Relaxed crystal structures

Sr(NO3)2 (Pa-3), relaxed in r2SCAN:
{"group": "Pa-3", "cell": {"a": 7.767}, "sites": [["Sr", "4a", 0, 0, 0], ["N", "8c", 0.3412, 0.3412, 0.3412], ["O", "24d", 0.0273, 0.7296, 0.7806]]}

TaON (P21/c), relaxed in PBEsol:
{"group": "P2_1/c", "cell": {"a": 4.953, "b": 5.023, "c": 5.172, "beta": 99.84}, "sites": [["Ta", "4e", 0.2058, 0.0463, 0.2844], ["O", "4e", 0.4374, 0.1733, 0.6536], ["N", "4e", 0.0587, 0.744, 0.5195]]}
